Relaxed structures from a DFT study of I on Se's site in free-standing monolayer 2H-MoSe2

They can include metastable forms and reference structures, such as a clean host or a free molecule. Learned potentials proposed many of the starting structures, and made any amorphous part.

A slab (IMo36Se71, charge -1), relaxed in HSE06:
108
Lattice="19.6876 0 0 -9.8438 17.05 0 0 0 19" pbc="T T F"
Se 11.486 4.732 7.548
Se 13.129 7.578 7.547
Se 3.267 1.899 7.623
Se 6.556 1.893 7.57
Se 9.84 1.889 7.556
Se 13.118 1.882 7.553
Se 16.395 1.862 7.562
Se 1.651 4.744 7.601
Se 4.916 4.742 7.58
Se 8.199 4.736 7.559
Se 14.778 4.728 7.556
Se -1.617 4.758 7.564
Se -3.273 7.589 7.552
Se 0.009 7.58 7.582
Se 3.28 7.582 7.581
Se 6.559 7.58 7.564
Se 9.843 7.578 7.552
Se -4.919 10.425 7.554
Se -1.638 10.424 7.563
Se 1.639 10.423 7.57
Se 4.916 10.422 7.568
Se 8.199 10.421 7.563
Se 11.483 10.424 7.558
Se -6.564 13.268 7.567
Se -3.285 13.267 7.565
Se -0.004 13.262 7.565
Se 3.276 13.259 7.57
Se 6.555 13.259 7.58
Se 9.835 13.266 7.578
Se -8.213 16.119 7.622
Se -4.933 16.11 7.582
Se -1.648 16.103 7.566
Se 1.636 16.097 7.563
Se 4.921 16.092 7.582
Se 8.194 16.087 7.594
Se 0.021 1.881 7.708
Mo 8.208 2.84 9.209
Mo 11.482 2.838 9.201
Mo 14.752 2.826 9.203
Mo 4.943 2.854 9.232
Mo 17.976 2.876 9.194
Mo -3.275 5.702 9.202
Mo 3.288 5.703 9.244
Mo 6.568 5.69 9.216
Mo 9.848 5.682 9.2
Mo 13.127 5.682 9.194
Mo -4.92 8.528 9.2
Mo -1.642 8.536 9.215
Mo 1.641 8.541 9.229
Mo 4.925 8.533 9.219
Mo 8.205 8.524 9.208
Mo 11.488 8.523 9.199
Mo -6.559 11.364 9.207
Mo -3.281 11.369 9.209
Mo -0.003 11.372 9.217
Mo 3.275 11.369 9.221
Mo 6.557 11.359 9.219
Mo 9.84 11.36 9.214
Mo -4.919 14.208 9.222
Mo -1.642 14.209 9.215
Mo 1.634 14.207 9.217
Mo 4.906 14.198 9.228
Mo 8.187 14.195 9.242
Mo 11.486 14.187 9.228
Mo -3.279 17.046 9.224
Mo -0.003 17.048 9.211
Mo 3.269 17.045 9.215
Mo 1.687 2.931 9.297
Mo 0.023 5.705 9.253
Mo -6.54 17.044 9.262
Mo 6.551 17.019 9.252
Mo 9.776 16.963 9.292
Se 11.491 4.736 10.847
Se 14.768 4.735 10.84
Se 13.128 7.573 10.846
Se 3.339 1.908 10.899
Se 6.583 1.896 10.87
Se 9.848 1.895 10.856
Se 13.116 1.895 10.858
Se 16.38 1.895 10.872
Se 4.943 4.75 10.881
Se 8.214 4.738 10.855
Se -1.656 4.754 10.868
Se 1.66 4.811 10.936
Se -3.287 7.584 10.857
Se -0.005 7.608 10.882
Se 3.29 7.604 10.879
Se 6.571 7.583 10.863
Se 9.851 7.574 10.85
Se -4.922 10.415 10.855
Se -1.646 10.426 10.864
Se 1.635 10.432 10.874
Se 4.919 10.421 10.87
Se 8.204 10.411 10.863
Se 11.488 10.411 10.853
Se -6.555 13.244 10.869
Se 6.544 13.24 10.878
Se 9.843 13.24 10.877
Se -3.279 13.257 10.865
Se -0.006 13.263 10.867
Se 3.266 13.258 10.874
Se 8.142 16.048 10.938
Se -8.19 16.051 10.892
Se -4.9 16.09 10.891
Se -1.636 16.101 10.867
Se 1.631 16.102 10.865
Se 4.891 16.09 10.882
I 0.1 1.842 11.453

A slab (IMo36Se71, charge -2, net moment 1 μB), relaxed in HSE06:
108
Lattice="19.6876 0 0 -9.8438 17.05 0 0 0 19" pbc="T T F"
Se 3.283 1.886 7.59
Se 6.56 1.888 7.567
Se 9.845 1.89 7.558
Se 13.126 1.89 7.566
Se 16.406 1.887 7.589
Se -1.636 4.739 7.587
Se 1.632 4.738 7.594
Se 4.915 4.731 7.566
Se 8.2 4.733 7.555
Se 11.487 4.732 7.554
Se 14.774 4.731 7.57
Se -3.276 7.578 7.567
Se 0.001 7.572 7.577
Se 3.276 7.578 7.565
Se 6.558 7.575 7.555
Se 9.845 7.577 7.551
Se 13.128 7.577 7.554
Se -4.918 10.42 7.557
Se -1.64 10.419 7.565
Se 1.638 10.417 7.565
Se 4.92 10.421 7.558
Se 8.202 10.424 7.554
Se 11.486 10.422 7.553
Se -6.559 13.265 7.566
Se -3.281 13.261 7.565
Se 0.001 13.26 7.565
Se 3.281 13.264 7.565
Se 6.559 13.264 7.563
Se 9.845 13.27 7.567
Se -8.195 16.105 7.585
Se -4.924 16.105 7.577
Se -1.642 16.101 7.565
Se 1.641 16.101 7.565
Se 4.926 16.105 7.579
Se 8.196 16.109 7.59
Se -0.001 1.895 7.687
Mo 9.844 -0.002 9.21
Mo 4.935 2.842 9.222
Mo 8.208 2.84 9.205
Mo 11.481 2.841 9.205
Mo 14.754 2.835 9.221
Mo -3.283 5.694 9.221
Mo -0.009 5.7 9.248
Mo 3.29 5.694 9.22
Mo 6.563 5.682 9.204
Mo 9.844 5.682 9.198
Mo 13.121 5.685 9.204
Mo -4.925 8.528 9.204
Mo -1.638 8.531 9.217
Mo 1.641 8.53 9.217
Mo 4.922 8.527 9.204
Mo 8.203 8.525 9.197
Mo 11.486 8.525 9.197
Mo -6.56 11.362 9.204
Mo -3.282 11.366 9.209
Mo 0 11.366 9.212
Mo 3.279 11.367 9.209
Mo 6.561 11.365 9.204
Mo 9.845 11.365 9.202
Mo -8.195 14.201 9.22
Mo -4.914 14.207 9.217
Mo -1.64 14.207 9.212
Mo 1.641 14.208 9.212
Mo 4.919 14.204 9.217
Mo 8.194 14.199 9.219
Mo -6.549 17.037 9.247
Mo -3.276 17.044 9.218
Mo 3.275 17.047 9.218
Mo 6.545 17.045 9.247
Mo 9.852 16.977 9.249
Mo 1.705 2.869 9.254
Mo 17.981 2.879 9.253
Se 8.206 4.738 10.848
Se 11.481 4.738 10.848
Se 6.566 7.578 10.847
Se 9.845 7.578 10.842
Se 13.12 7.58 10.848
Se 8.204 10.416 10.846
Se 11.484 10.415 10.847
Se 3.328 1.892 10.893
Se 6.578 1.893 10.861
Se 9.845 1.895 10.853
Se 13.109 1.895 10.862
Se 16.362 1.894 10.895
Se 4.934 4.742 10.862
Se 14.755 4.742 10.859
Se -1.666 4.774 10.895
Se 1.662 4.772 10.887
Se -3.289 7.59 10.86
Se 0.001 7.601 10.878
Se 3.289 7.59 10.861
Se -4.923 10.418 10.853
Se -1.643 10.426 10.86
Se 1.642 10.424 10.86
Se 4.924 10.419 10.852
Se -6.555 13.248 10.859
Se 6.556 13.247 10.861
Se 9.844 13.249 10.858
Se -3.277 13.255 10.86
Se 0.002 13.26 10.858
Se 3.277 13.257 10.86
Se -8.181 16.063 10.894
Se -4.901 16.09 10.878
Se -1.635 16.1 10.86
Se 1.634 16.099 10.861
Se 4.902 16.09 10.876
Se 8.184 16.067 10.887
I 0 1.899 11.449

A slab (IMo36Se71, charge +1), relaxed in HSE06:
108
Lattice="19.6876 0 0 -9.8438 17.05 0 0 0 19" pbc="T T F"
Se 3.265 1.907 7.73
Se 6.558 1.896 7.682
Se 9.844 1.895 7.67
Se 13.129 1.896 7.682
Se 16.422 1.906 7.73
Se -1.644 4.716 7.73
Se 1.643 4.716 7.73
Se 4.92 4.735 7.691
Se 8.202 4.737 7.67
Se 11.485 4.737 7.67
Se 14.767 4.735 7.69
Se -3.282 7.573 7.681
Se 0 7.558 7.697
Se 3.281 7.573 7.682
Se 6.563 7.576 7.67
Se 9.843 7.577 7.665
Se 13.124 7.576 7.669
Se -4.923 10.419 7.669
Se -1.641 10.414 7.673
Se 1.64 10.414 7.674
Se 4.922 10.419 7.67
Se 8.204 10.419 7.67
Se 11.483 10.419 7.669
Se -6.567 13.263 7.681
Se -3.286 13.264 7.674
Se 0 13.261 7.671
Se 3.286 13.264 7.674
Se 6.566 13.263 7.682
Se 9.844 13.263 7.69
Se -8.223 16.11 7.73
Se -4.939 16.112 7.697
Se -1.646 16.105 7.674
Se 1.645 16.105 7.674
Se 4.938 16.112 7.697
Se 8.222 16.11 7.73
Se 0 1.894 7.826
Mo 6.564 0.002 9.334
Mo 9.843 0.001 9.322
Mo 13.123 0.002 9.334
Mo 8.207 2.844 9.324
Mo 11.48 2.844 9.324
Mo 6.568 5.686 9.327
Mo 9.843 5.684 9.319
Mo 13.119 5.687 9.327
Mo -1.644 8.525 9.333
Mo 1.643 8.525 9.333
Mo 4.926 8.527 9.324
Mo 8.204 8.524 9.319
Mo 11.483 8.524 9.318
Mo 14.761 8.527 9.323
Mo -3.282 11.366 9.321
Mo 0 11.365 9.322
Mo 3.282 11.366 9.322
Mo 6.563 11.362 9.324
Mo 9.844 11.359 9.327
Mo 13.124 11.362 9.323
Mo -4.924 14.205 9.333
Mo -1.642 14.208 9.322
Mo 1.641 14.208 9.322
Mo 4.923 14.205 9.334
Mo 3.276 0.003 9.371
Mo 16.411 0.002 9.371
Mo 4.937 2.845 9.351
Mo 14.751 2.845 9.351
Mo 1.68 2.864 9.42
Mo 18.008 2.864 9.42
Mo 0 5.677 9.371
Mo 3.291 5.694 9.351
Mo 16.395 5.694 9.351
Mo 8.199 14.193 9.351
Mo 11.489 14.193 9.351
Mo 9.844 17.005 9.42
Se 3.348 1.892 11.03
Se 6.588 1.894 10.987
Se 9.844 1.894 10.974
Se 13.1 1.894 10.987
Se 16.34 1.892 11.03
Se 4.945 4.75 10.994
Se 8.211 4.739 10.974
Se 11.476 4.739 10.974
Se 14.742 4.75 10.994
Se -1.673 4.795 11.029
Se 1.672 4.795 11.03
Se -3.294 7.6 10.987
Se -0.001 7.597 10.994
Se 3.293 7.6 10.987
Se 6.569 7.583 10.974
Se 9.844 7.577 10.969
Se 13.118 7.583 10.974
Se -4.922 10.419 10.973
Se -1.642 10.426 10.975
Se 1.641 10.425 10.976
Se 4.922 10.419 10.974
Se 8.202 10.41 10.974
Se 11.485 10.41 10.974
Se -6.55 13.239 10.987
Se 6.55 13.239 10.987
Se 9.844 13.233 10.994
Se -3.276 13.257 10.976
Se 0 13.261 10.972
Se 3.276 13.257 10.976
Se -8.168 16.045 11.03
Se 8.168 16.046 11.03
Se -4.905 16.092 10.994
Se -1.635 16.1 10.976
Se 1.634 16.1 10.976
Se 4.904 16.092 10.995
I 0 1.895 11.335

A slab (IMo36Se71, net moment 1 μB), relaxed in HSE06:
108
Lattice="19.6876 0 0 -9.8438 17.05 0 0 0 19" pbc="T T F"
Se 6.557 1.894 7.633
Se 9.84 1.891 7.617
Se 13.119 1.888 7.624
Se 16.389 1.88 7.637
Se 4.921 4.732 7.641
Se 8.202 4.734 7.619
Se 11.483 4.733 7.613
Se 14.769 4.729 7.625
Se -3.278 7.581 7.62
Se 0.006 7.572 7.64
Se 3.281 7.575 7.636
Se 6.562 7.576 7.622
Se 9.844 7.578 7.613
Se 13.126 7.577 7.613
Se -4.922 10.424 7.616
Se -1.64 10.419 7.623
Se 1.641 10.418 7.627
Se 4.922 10.421 7.624
Se 8.204 10.422 7.622
Se 11.483 10.423 7.619
Se -6.568 13.269 7.633
Se -3.287 13.266 7.624
Se -0.002 13.262 7.622
Se 3.282 13.262 7.627
Se 6.566 13.266 7.637
Se 9.843 13.268 7.643
Se -4.94 16.112 7.648
Se -1.648 16.104 7.624
Se 1.64 16.101 7.623
Se 4.929 16.101 7.644
Se 3.269 1.903 7.672
Se -1.628 4.743 7.652
Se 1.646 4.727 7.681
Se -8.229 16.121 7.688
Se 8.222 16.115 7.688
Se 0 1.904 7.769
Mo 3.28 0.002 9.325
Mo 6.564 0 9.284
Mo 9.841 -0.002 9.271
Mo 4.937 2.841 9.3
Mo 8.208 2.841 9.272
Mo 11.477 2.84 9.267
Mo 14.749 2.833 9.283
Mo 17.955 2.85 9.297
Mo -3.291 5.698 9.276
Mo 0.015 5.703 9.315
Mo 3.3 5.694 9.3
Mo 6.57 5.684 9.276
Mo 9.846 5.683 9.264
Mo 13.121 5.682 9.264
Mo -4.923 8.529 9.265
Mo -1.642 8.53 9.278
Mo 1.641 8.533 9.285
Mo 4.927 8.529 9.275
Mo 8.206 8.524 9.268
Mo 11.485 8.524 9.263
Mo -6.562 11.364 9.271
Mo -3.283 11.369 9.27
Mo -0.001 11.369 9.274
Mo 3.28 11.368 9.276
Mo 6.563 11.363 9.276
Mo 9.845 11.362 9.277
Mo -4.923 14.206 9.284
Mo -1.643 14.209 9.273
Mo 1.637 14.207 9.274
Mo 4.916 14.203 9.286
Mo 8.199 14.195 9.304
Mo 11.489 14.197 9.302
Mo 3.273 17.047 9.28
Mo 6.554 17.04 9.317
Mo 1.704 2.858 9.365
Mo 9.843 17.015 9.382
Se 6.587 1.893 10.936
Se 9.845 1.893 10.921
Se 13.104 1.894 10.927
Se 4.947 4.746 10.943
Se 8.214 4.737 10.921
Se 11.483 4.737 10.915
Se 14.753 4.742 10.921
Se -1.673 4.767 10.939
Se -3.291 7.59 10.923
Se -0.002 7.605 10.945
Se 3.293 7.6 10.936
Se 6.571 7.581 10.922
Se 9.848 7.576 10.914
Se 13.124 7.577 10.913
Se -4.922 10.417 10.919
Se -1.644 10.426 10.923
Se 1.639 10.429 10.929
Se 4.922 10.42 10.925
Se 8.204 10.411 10.923
Se 11.488 10.41 10.92
Se -6.55 13.241 10.936
Se 6.549 13.242 10.938
Se 9.845 13.237 10.945
Se -3.277 13.257 10.926
Se -0.003 13.262 10.924
Se 3.272 13.257 10.929
Se -4.904 16.092 10.946
Se -1.636 16.099 10.926
Se 1.631 16.1 10.925
Se 4.897 16.09 10.944
Se 3.346 1.889 10.987
Se 16.349 1.888 10.968
Se 1.673 4.795 10.971
Se -8.169 16.052 10.981
Se 8.162 16.053 10.978
I 0.044 1.876 11.387

A slab (IMo36Se71, net moment 1 μB), relaxed in HSE06:
108
Lattice="19.6876 0 0 -9.8438 17.05 0 0 0 19" pbc="T T F"
Se 9.844 1.89 7.64
Se 8.204 4.733 7.638
Se 11.484 4.733 7.638
Se -3.28 7.577 7.648
Se 3.281 7.577 7.649
Se 6.563 7.576 7.639
Se 9.844 7.578 7.634
Se 13.125 7.576 7.639
Se -4.923 10.422 7.64
Se -1.64 10.418 7.645
Se 1.641 10.418 7.645
Se 4.923 10.422 7.64
Se 8.205 10.423 7.64
Se 11.483 10.423 7.64
Se -3.284 13.264 7.645
Se 0 13.261 7.643
Se 3.284 13.263 7.645
Se -1.643 16.102 7.645
Se 1.643 16.101 7.645
Se 3.293 1.892 7.671
Se 6.566 1.891 7.652
Se 13.122 1.89 7.652
Se 16.393 1.89 7.669
Se -1.637 4.734 7.692
Se 1.639 4.734 7.693
Se 4.924 4.729 7.656
Se 14.765 4.728 7.656
Se 0.001 7.572 7.659
Se -6.567 13.268 7.653
Se 6.567 13.268 7.654
Se 9.844 13.27 7.663
Se -8.225 16.122 7.707
Se -4.933 16.107 7.668
Se 4.932 16.106 7.668
Se 8.225 16.121 7.707
Se 0 1.918 7.801
Mo 3.287 0 9.342
Mo 16.4 -0.001 9.342
Mo 4.941 2.834 9.317
Mo 8.211 2.84 9.293
Mo 11.477 2.84 9.292
Mo 14.747 2.833 9.317
Mo 0.002 5.709 9.335
Mo 3.301 5.696 9.311
Mo 6.571 5.683 9.293
Mo 9.844 5.683 9.286
Mo 13.117 5.682 9.292
Mo 16.388 5.697 9.309
Mo -4.925 8.53 9.29
Mo -1.641 8.531 9.301
Mo 1.641 8.531 9.302
Mo 4.926 8.53 9.29
Mo 8.205 8.525 9.286
Mo 11.483 8.525 9.286
Mo -6.563 11.365 9.293
Mo -3.282 11.368 9.292
Mo 0 11.368 9.294
Mo 3.282 11.368 9.293
Mo 6.563 11.365 9.293
Mo 9.844 11.363 9.297
Mo -8.198 14.199 9.322
Mo -4.919 14.204 9.304
Mo -1.64 14.207 9.294
Mo 1.64 14.207 9.294
Mo 4.919 14.203 9.304
Mo 8.198 14.199 9.322
Mo -3.274 17.048 9.304
Mo 0 17.047 9.293
Mo 3.274 17.047 9.304
Mo 1.746 2.845 9.361
Mo 17.94 2.842 9.359
Mo 9.844 17.017 9.398
Se 9.844 1.891 10.944
Se 8.212 4.738 10.941
Se 11.477 4.737 10.941
Se -3.293 7.596 10.95
Se 6.569 7.58 10.938
Se 9.844 7.577 10.935
Se 13.12 7.58 10.938
Se -4.922 10.419 10.941
Se -1.642 10.427 10.946
Se 1.642 10.427 10.946
Se 4.923 10.419 10.942
Se 8.203 10.412 10.941
Se 11.486 10.412 10.941
Se -3.275 13.256 10.947
Se 0 13.26 10.944
Se 3.275 13.256 10.948
Se -1.633 16.097 10.948
Se 1.633 16.097 10.948
Se 3.356 1.881 11.013
Se 6.59 1.892 10.955
Se 13.098 1.891 10.955
Se 16.331 1.88 11.013
Se 4.945 4.745 10.955
Se 14.745 4.744 10.954
Se -1.677 4.783 10.973
Se 1.678 4.785 10.975
Se 0 7.607 10.967
Se 3.294 7.596 10.95
Se -6.55 13.243 10.957
Se 6.55 13.243 10.957
Se 9.844 13.239 10.963
Se -8.168 16.056 10.998
Se -4.9 16.089 10.965
Se 4.899 16.089 10.965
Se 8.168 16.056 10.998
I 0.002 1.901 11.366

A slab (IMo36Se71, charge -1, net moment 2 μB), relaxed in HSE06:
108
Lattice="19.6876 0 0 -9.8438 17.05 0 0 0 19" pbc="T T F"
Se 3.287 1.88 7.586
Se 6.564 1.887 7.567
Se 9.845 1.889 7.561
Se 13.126 1.889 7.571
Se 16.408 1.889 7.602
Se -1.639 4.743 7.596
Se 1.63 4.746 7.588
Se 4.914 4.731 7.569
Se 8.201 4.732 7.557
Se 11.486 4.733 7.56
Se 14.771 4.734 7.575
Se -3.278 7.581 7.573
Se -0.003 7.578 7.581
Se 3.275 7.582 7.566
Se 6.558 7.577 7.556
Se 9.844 7.577 7.554
Se 13.128 7.578 7.56
Se -4.918 10.422 7.563
Se -1.639 10.421 7.568
Se 1.638 10.422 7.567
Se 4.918 10.422 7.56
Se 8.202 10.423 7.559
Se 11.486 10.422 7.56
Se -6.557 13.262 7.572
Se -3.278 13.261 7.569
Se 0.001 13.261 7.567
Se 3.28 13.263 7.568
Se 6.559 13.265 7.57
Se 9.845 13.267 7.574
Se -8.195 16.1 7.595
Se -4.922 16.1 7.582
Se -1.639 16.099 7.567
Se 1.642 16.1 7.568
Se 4.924 16.104 7.583
Se 8.198 16.108 7.601
Se -0.004 1.893 7.695
Mo 4.936 2.835 9.222
Mo 8.208 2.839 9.209
Mo 11.479 2.84 9.212
Mo 14.749 2.843 9.229
Mo 1.711 2.877 9.242
Mo -3.289 5.698 9.232
Mo 3.284 5.699 9.221
Mo 6.564 5.684 9.207
Mo 9.842 5.683 9.204
Mo 13.121 5.686 9.212
Mo -4.924 8.531 9.214
Mo -1.64 8.537 9.225
Mo 1.64 8.535 9.221
Mo 4.922 8.529 9.209
Mo 8.202 8.524 9.203
Mo 11.483 8.524 9.206
Mo -6.559 11.362 9.213
Mo -3.278 11.368 9.217
Mo 0 11.37 9.218
Mo 3.279 11.368 9.215
Mo 6.558 11.363 9.211
Mo 9.844 11.362 9.211
Mo -8.193 14.195 9.231
Mo -4.911 14.202 9.225
Mo -1.637 14.206 9.218
Mo 1.639 14.207 9.218
Mo 4.914 14.204 9.224
Mo 8.196 14.193 9.228
Mo -3.272 17.044 9.222
Mo 0 17.047 9.215
Mo 3.274 17.044 9.225
Mo 17.986 2.891 9.267
Mo -0.006 5.707 9.253
Mo -6.545 17.034 9.253
Mo 6.542 17.039 9.256
Mo 9.859 16.972 9.264
Se 3.323 1.894 10.894
Se 6.578 1.893 10.867
Se 9.843 1.894 10.862
Se 13.107 1.894 10.871
Se 16.358 1.897 10.899
Se 4.93 4.741 10.862
Se 8.204 4.737 10.855
Se 11.479 4.738 10.857
Se 14.751 4.744 10.872
Se -1.663 4.784 10.908
Se 1.661 4.77 10.891
Se -3.29 7.595 10.872
Se 0.001 7.605 10.885
Se 3.288 7.591 10.867
Se 6.564 7.578 10.854
Se 9.842 7.577 10.852
Se 13.12 7.58 10.859
Se -4.922 10.42 10.864
Se -1.64 10.428 10.871
Se 1.642 10.427 10.869
Se 4.922 10.418 10.861
Se 8.202 10.414 10.856
Se 11.484 10.414 10.858
Se -6.552 13.245 10.872
Se 6.554 13.246 10.87
Se 9.844 13.245 10.871
Se -3.273 13.256 10.871
Se 0.001 13.261 10.869
Se 3.275 13.256 10.87
Se -8.173 16.061 10.907
Se -4.898 16.089 10.885
Se -1.633 16.099 10.869
Se 1.633 16.099 10.87
Se 4.899 16.089 10.888
Se 8.183 16.06 10.897
I -0.026 1.883 11.446

A slab (IMo36Se71, charge +1), relaxed in rev-vdW-DF2:
108
Lattice="19.8217 0 0 -9.9108 17.1661 0 0 0 19" pbc="T T F"
Se 9.91 1.908 7.647
Se 8.258 4.769 7.646
Se 11.563 4.77 7.646
Se 6.608 7.628 7.646
Se 9.911 7.629 7.641
Se 13.214 7.629 7.646
Se -4.956 10.49 7.647
Se 4.956 10.49 7.646
Se 8.261 10.49 7.646
Se 11.562 10.491 7.646
Se -0.001 13.352 7.649
Se 3.287 1.92 7.709
Se 6.602 1.91 7.661
Se 13.219 1.91 7.659
Se 16.534 1.92 7.707
Se -1.654 4.75 7.707
Se 1.654 4.749 7.708
Se 4.954 4.767 7.668
Se 14.868 4.768 7.667
Se -3.304 7.624 7.659
Se 0 7.61 7.675
Se 3.304 7.624 7.659
Se -1.652 10.485 7.652
Se 1.652 10.485 7.652
Se -6.612 13.355 7.661
Se -3.31 13.355 7.653
Se 3.309 13.355 7.651
Se 6.612 13.354 7.659
Se 9.911 13.353 7.667
Se -8.277 16.221 7.71
Se -4.973 16.223 7.677
Se -1.658 16.216 7.653
Se 1.657 16.216 7.652
Se 4.973 16.222 7.675
Se 8.278 16.221 7.708
Se 0 1.907 7.804
Mo 6.608 0.003 9.336
Mo 9.91 0.002 9.323
Mo 13.214 0.003 9.334
Mo 8.263 2.865 9.324
Mo 11.559 2.864 9.323
Mo 6.614 5.726 9.327
Mo 9.911 5.724 9.317
Mo 13.208 5.726 9.326
Mo -1.655 8.583 9.334
Mo 1.655 8.583 9.334
Mo 4.96 8.585 9.323
Mo 8.261 8.582 9.317
Mo 11.561 8.582 9.317
Mo 14.861 8.585 9.323
Mo -3.305 11.443 9.323
Mo 0 11.443 9.322
Mo 3.306 11.443 9.322
Mo 6.609 11.438 9.322
Mo 9.911 11.437 9.327
Mo 13.214 11.439 9.324
Mo -4.958 14.303 9.336
Mo -1.653 14.306 9.323
Mo 1.653 14.305 9.322
Mo 4.958 14.302 9.333
Mo 3.298 0.004 9.374
Mo 16.524 0.003 9.371
Mo 1.689 2.884 9.421
Mo 4.97 2.868 9.353
Mo 14.851 2.867 9.351
Mo 18.131 2.884 9.42
Mo 0 5.717 9.372
Mo 3.316 5.732 9.352
Mo 16.505 5.733 9.351
Mo 8.257 14.29 9.352
Mo 11.565 14.289 9.352
Mo 9.91 17.123 9.422
Se 6.633 1.909 11.011
Se 9.911 1.908 10.996
Se 13.189 1.908 11.009
Se 4.981 4.784 11.018
Se 8.268 4.773 10.996
Se 11.554 4.772 10.996
Se 14.841 4.783 11.017
Se 0 7.65 11.017
Se 6.615 7.635 10.996
Se 9.911 7.629 10.991
Se 13.207 7.635 10.996
Se -3.317 7.651 11.01
Se 3.317 7.652 11.009
Se -4.956 10.489 10.997
Se -1.653 10.497 10.999
Se 1.653 10.497 10.998
Se 4.957 10.49 10.995
Se 8.258 10.481 10.996
Se 11.563 10.481 10.996
Se -6.595 13.328 11.011
Se -3.299 13.347 11
Se 3.299 13.348 10.998
Se 6.595 13.328 11.009
Se 9.91 13.322 11.018
Se 0 13.351 10.995
Se -4.939 16.203 11.02
Se -1.646 16.21 11
Se 1.646 16.21 10.998
Se 4.939 16.202 11.017
Se 3.371 1.907 11.054
Se 16.45 1.906 11.052
Se -1.685 4.828 11.053
Se 1.684 4.829 11.053
Se -8.225 16.154 11.054
Se 8.224 16.154 11.053
I -0.001 1.908 11.359

A slab (IMo36Se71, net moment 1 μB), relaxed in rev-vdW-DF2:
108
Lattice="19.8217 0 0 -9.9108 17.1661 0 0 0 19" pbc="T T F"
Se 3.305 1.906 7.626
Se 6.608 1.905 7.606
Se 9.914 1.905 7.601
Se 13.222 1.907 7.616
Se 1.651 4.769 7.628
Se 4.953 4.767 7.605
Se 8.26 4.768 7.595
Se 11.566 4.767 7.601
Se 14.872 4.763 7.624
Se -3.3 7.623 7.617
Se -0.003 7.614 7.626
Se 3.302 7.631 7.605
Se 6.608 7.63 7.595
Se 9.912 7.63 7.596
Se 13.217 7.627 7.604
Se -4.954 10.491 7.606
Se -1.652 10.488 7.609
Se 1.65 10.489 7.606
Se 4.955 10.494 7.601
Se 8.26 10.494 7.601
Se 11.562 10.494 7.604
Se -6.611 13.358 7.617
Se -3.306 13.353 7.609
Se 0 13.352 7.606
Se 3.308 13.356 7.608
Se 6.611 13.358 7.616
Se 9.909 13.359 7.624
Se -4.97 16.217 7.627
Se -1.654 16.212 7.606
Se 1.658 16.214 7.608
Se 4.971 16.221 7.631
Se 16.536 1.913 7.658
Se -1.653 4.747 7.663
Se -8.279 16.223 7.664
Se 8.274 16.225 7.66
Se -0.003 1.906 7.751
Mo 3.303 0.005 9.318
Mo 6.611 0 9.284
Mo 9.911 0 9.277
Mo 13.212 0 9.29
Mo 16.519 0.001 9.33
Mo 1.714 2.894 9.306
Mo 4.968 2.863 9.286
Mo 8.263 2.863 9.272
Mo 11.559 2.863 9.277
Mo 14.856 2.859 9.307
Mo 0.002 5.72 9.318
Mo 3.312 5.732 9.285
Mo 6.612 5.725 9.27
Mo 9.911 5.722 9.269
Mo 13.209 5.723 9.281
Mo 16.507 5.73 9.305
Mo -4.958 8.585 9.28
Mo -1.652 8.588 9.289
Mo 1.654 8.586 9.283
Mo 4.959 8.586 9.271
Mo 8.259 8.583 9.269
Mo 11.562 8.583 9.272
Mo -6.607 11.441 9.28
Mo -3.302 11.445 9.281
Mo 0 11.444 9.279
Mo 3.303 11.445 9.277
Mo 6.607 11.44 9.277
Mo 9.909 11.439 9.281
Mo -4.951 14.303 9.289
Mo -1.651 14.305 9.279
Mo 1.652 14.305 9.279
Mo 4.955 14.303 9.29
Mo 8.252 14.297 9.307
Mo 11.564 14.292 9.305
Mo 18.12 2.87 9.376
Mo 9.895 17.12 9.378
Se 9.908 1.908 10.948
Se 8.262 4.772 10.943
Se 11.553 4.771 10.948
Se 6.611 7.63 10.943
Se 9.909 7.628 10.942
Se 13.208 7.633 10.949
Se 4.955 10.487 10.947
Se 8.256 10.481 10.949
Se 11.562 10.483 10.949
Se 3.35 1.918 10.986
Se 6.623 1.91 10.953
Se 13.191 1.906 10.965
Se 16.455 1.899 11.016
Se -1.679 4.821 10.999
Se 1.684 4.802 10.983
Se 4.972 4.778 10.952
Se 14.846 4.779 10.97
Se -3.312 7.649 10.964
Se 0.004 7.645 10.967
Se 3.314 7.641 10.953
Se -4.956 10.49 10.952
Se -1.651 10.498 10.957
Se 1.653 10.495 10.952
Se -6.594 13.334 10.964
Se -3.297 13.349 10.957
Se 3.298 13.347 10.954
Se 6.594 13.332 10.965
Se 9.91 13.329 10.971
Se 0 13.351 10.952
Se -8.226 16.163 11
Se -4.94 16.208 10.967
Se -1.647 16.212 10.952
Se 1.645 16.21 10.954
Se 4.936 16.202 10.975
Se 8.22 16.162 11.016
I -0.039 1.885 11.405
